Relaxed structures: Pb3Ir on amorphous SiO2

The learned potential PET-MAD made the oxide and the electrode by melting and quenching. DFT then relaxed the atoms toward forces of 0.1 eV/Å.

A periodic stack of oxide and electrode (Ir12O68Pb34Si34), relaxed in r2SCAN:
148
Lattice="10.5 0 0 0 10.5 0 0 0 26.9402" pbc="T T T"
O 7.121 6.836 0.105
O 5.505 4.73 0.392
Si 3.731 7.843 0.475
Si 5.353 3.168 0.773
O 6.866 2.584 0.87
O 9.547 3.294 0.865
Si 0.444 4.14 0.993
Si 6.098 6.067 1.082
O 7.408 9.313 1.105
O 4.864 7.077 1.34
O 1.739 3.237 1.356
O 2.977 8.853 1.472
Si 8.304 2.57 1.641
O 8.715 1.025 1.849
O 2.715 0.933 1.994
O 4.393 3.034 2.08
O 0.196 5.213 2.18
Si 2.854 2.513 2.274
Si 8.172 10.073 2.307
O 6.937 5.655 2.407
Si 2.757 9.947 2.623
O 9.4 9.12 2.716
O 8.011 3.306 3.063
O 1.383 9.592 3.366
Si 7.58 4.773 3.606
O 7.18 10.295 3.564
Si 0.011 5.668 3.718
O 3.926 9.951 3.743
O 2.557 2.857 3.825
O 0.347 7.229 3.833
Si 0.061 8.796 3.783
O 8.958 5.432 4.175
O 5.001 6.931 4.359
O 1.118 4.922 4.638
O 6.407 4.651 4.739
O 0.238 1.316 4.796
Si 2.334 3.933 5.009
Si 5.127 5.526 5.23
Si 6.934 10.27 5.161
O 3.743 4.689 5.315
O 10.076 9.286 5.256
Si 4.061 10.285 5.323
O 5.521 0.519 5.502
O 6.732 8.704 5.615
Si 5.365 7.82 5.717
Si 9.838 0.303 5.77
O 2.778 0.605 5.846
O 8.226 0.479 5.891
Si 1.405 1.458 5.989
O 4.176 8.854 6.107
O 1.84 2.996 6.258
O 5.466 6.423 6.604
O 0.336 0.71 7.044
Pb 10.38 6.132 8.144
Pb 7.436 3.758 8.399
Pb 1.997 8.078 9.501
Pb 7.006 7.427 9.595
Pb 1.061 2.261 9.688
Pb 4.476 4.73 9.724
Pb 9.813 9.74 9.73
Pb 5.468 1.276 9.778
Ir 9.707 4.229 9.937
Ir 9.474 6.935 10.633
Ir 7.274 5.021 10.833
Ir 1.875 10.475 10.899
Pb 1.666 5.232 11.216
Pb 8.396 2.084 11.323
Pb 4.491 9.246 11.416
Ir 5.708 3.245 11.742
Pb 3.239 2.132 12.177
Ir 6.23 0.656 12.439
Pb 8.152 9.051 12.386
Pb 5.382 6.317 12.502
Pb 0.847 8.228 12.481
Pb 9.294 5.004 12.737
Pb 0.248 0.876 13.006
Ir 6.001 8.939 14.078
Pb 3.342 7.696 14.436
Pb 5.468 3.825 14.467
Pb 1.706 4.036 14.507
Pb 7.729 1.16 14.706
Pb 4.4 0.581 14.857
Pb 7.609 6.839 15.073
Pb 10.004 8.913 15.664
Ir 3.706 5.4 15.894
Pb 0.961 1.317 16.166
Pb 8.751 3.924 16.302
Ir 5.245 7.755 16.46
Ir 7.382 9.434 16.477
Ir 6.109 2.283 16.666
Pb 1.174 6.29 16.828
Ir 6.231 5.206 16.873
Pb 2.575 9.189 17.162
Pb 3.53 2.989 17.376
Pb 8.613 0.982 17.855
Pb 5.311 10.415 18.039
Pb 7.314 7.371 18.414
Pb 4.007 6.304 18.538
Pb 6.647 3.574 19.049
O 0.14 7.2 19.745
O 1.068 1.766 20.378
O 0.533 4.533 20.562
O 1.81 9.542 20.631
Si 0.754 8.28 20.864
Si 0.054 6.034 20.953
Si 0.497 3.046 21.246
Si 1.759 0.574 21.29
O 9.931 8.983 21.491
O 9.477 2.696 21.611
O 9.078 5.932 21.637
O 3.122 1.313 21.84
O 1.081 6.984 21.874
O 6.925 2.463 22.271
O 3.951 6.609 22.307
O 6.743 7.105 22.415
O 0.807 0.38 22.606
O 8.63 0.357 22.628
Si 8.449 1.939 22.583
O 1.404 3.128 22.6
O 3.832 3.973 22.67
Si 2.929 2.617 22.845
Si 9.968 9.979 22.757
Si 8.039 6.211 22.855
Si 5.279 7.167 23.121
O 7.374 4.861 23.414
Si 3.737 5.408 23.446
Si 7.027 3.333 23.681
O 5.034 8.661 23.675
O 8.436 2.583 24.108
O 8.828 6.915 24.069
O 10.055 9.239 24.164
O 3.276 2.092 24.334
O 5.062 5.982 24.273
O 2.502 5.357 24.495
O 5.761 3.043 24.605
Si 9.829 7.844 24.928
O 5.225 0.434 24.958
Si 4.686 1.935 25.107
Si 5.349 9.341 25.107
O 0.739 7.13 25.15
O 6.869 8.977 25.51
Si 1.712 6.014 25.764
O 4.355 8.749 26.23
O 9.2 8.203 26.375
O 0.823 4.904 26.553
O 4.489 2.312 26.652
O 2.731 6.733 26.795
Si 7.646 8.338 26.775

A periodic stack of oxide and electrode (Ir12O68Pb34Si34), relaxed in r2SCAN:
148
Lattice="10.5 0 0 0 10.5 0 0 0 27.8339" pbc="T T T"
O 4.957 1.978 0.095
O 7.942 8.918 0.795
Si 9.285 8.007 0.864
Si 6.435 9.409 1.039
O 2.853 0.767 1.079
O 10.312 9.052 1.509
Si 5.523 1.833 1.599
O 6.294 0.414 1.706
O 9.486 6.649 1.76
O 5.899 8.235 1.99
O 6.149 3.275 2.131
O 0.65 0.79 2.236
O 1.642 6.469 2.332
O 3.842 4.856 2.409
Si 2.224 1.13 2.556
O 4.231 2.098 2.659
Si 10.215 10.103 2.714
Si 0.108 6.094 2.816
Si 4.763 3.653 2.986
O 0.049 4.484 3
Si 3.014 6.088 3.124
O 8.753 0.194 3.197
O 1.838 2.579 3.258
O 4.043 7.304 3.377
Si 5.566 7.834 3.492
O 2.802 0.033 3.63
Si 0.502 3.238 3.945
O 0.316 9.38 4.026
O 9.634 2.405 4.229
O 6.549 6.74 4.23
O 10.27 6.72 4.266
O 5.771 9.182 4.379
Si 8.664 1.137 4.546
O 4.952 3.925 4.541
O 2.525 5.684 4.591
O 7.113 1.545 4.938
Si 3.093 0.009 5.229
O 4.223 1.202 5.376
O 1.081 3.662 5.413
Si 0.203 9.789 5.584
O 9.413 0.288 5.742
Si 6.9 6.583 5.838
Si 5.766 1.429 5.92
Si 1.956 4.936 5.888
Si 10.115 6.848 5.865
O 1.615 0.042 5.96
O 3.824 9.222 5.957
Si 5.461 9.176 5.986
Si 4.928 4.178 6.147
O 8.511 6.481 6.143
O 6.032 5.338 6.413
O 10.405 8.383 6.354
O 3.38 4.509 6.644
O 0.809 5.926 6.557
O 6.24 7.892 6.579
O 6.034 0.02 6.71
O 5.573 2.805 6.767
Pb 8.372 9.898 8.998
Pb 8.282 2.548 9.195
Pb 9.474 6.477 9.685
Pb 4.868 8.572 9.66
Pb 6.448 5.686 9.887
Pb 0.725 3.4 10.211
Pb 0.597 10.114 10.33
Pb 5.434 2.736 10.566
Pb 1.928 7.193 10.705
Ir 7.364 8.23 10.848
Pb 3.108 0.912 11.401
Ir 9.589 1.635 11.647
Pb 7.186 0.332 11.809
Pb 8.491 4.21 11.948
Ir 4.92 9.464 12.171
Ir 0.499 5.371 12.317
Pb 3.105 4.39 12.419
Ir 5.731 4.699 12.472
Pb 9.623 7.951 12.457
Ir 1.227 2.487 12.837
Pb 6.131 7.228 13.1
Ir 0.52 10.456 13.151
Pb 2.623 8.703 13.277
Pb 6.102 2.632 14.189
Pb 8.727 0.063 14.576
Pb 9.853 3.301 14.871
Pb 1.036 6.4 14.962
Pb 2.655 2.388 15.221
Pb 5.424 9.723 15.209
Pb 4.289 5.433 15.29
Pb 7.868 6.409 15.542
Pb 1.275 9.944 15.788
Ir 3.326 7.962 15.872
Ir 7.668 1.85 16.374
Ir 4.988 1.839 16.594
Ir 6.464 4.241 16.556
Ir 7.715 9.067 16.604
Pb 1.21 4.167 17.309
Pb 9.975 7.859 17.43
Pb 5.661 7.339 17.701
Pb 3.525 10.315 17.78
Pb 9.699 0.623 17.852
Pb 8.634 3.802 18.104
Pb 2.345 6.954 18.232
Pb 4.425 3.843 18.316
Pb 6.597 0.321 18.478
O 9.232 9.178 20.396
O 1.626 8.568 21.058
O 7.181 7.668 21.224
Si 0.144 9.182 21.306
O 0.409 0.273 21.442
O 4.433 8.268 21.48
O 2.792 6.302 21.687
Si 8.343 8.704 21.718
O 5.355 5.808 21.884
Si 2.865 7.909 21.882
Si 5.751 7.392 21.973
O 1.066 2.614 22.35
O 3.362 3.942 22.526
Si 3.901 5.457 22.534
O 9.804 8.378 22.499
Si 0.571 1.139 22.77
O 7.572 9.667 22.806
Si 1.942 3.629 23.256
O 6.022 7.761 23.536
O 2.667 8.21 23.474
O 1.101 4.981 23.616
O 9.763 1.072 23.788
O 1.512 0.358 23.889
O 3.954 6.024 24.067
Si 6.881 8.998 24.14
O 2.262 2.909 24.659
Si 3.18 7.3 24.733
O 10.01 6.655 24.914
Si 0.246 0.399 24.956
O 5.857 9.954 24.959
Si 0.768 5.64 25.079
O 8.014 8.412 25.138
O 10.371 9.432 25.5
O 1.969 6.622 25.571
Si 9.511 8.039 25.628
O 4.024 8.223 25.751
Si 1.416 2.892 26.039
O 0.468 1.549 26.092
O 0.638 4.34 26.098
Si 4.771 9.61 26.136
O 3.683 0.299 26.395
O 2.528 2.672 27.183
O 9.581 7.609 27.18
O 5.599 9.405 27.505
Si 3.47 1.412 27.57
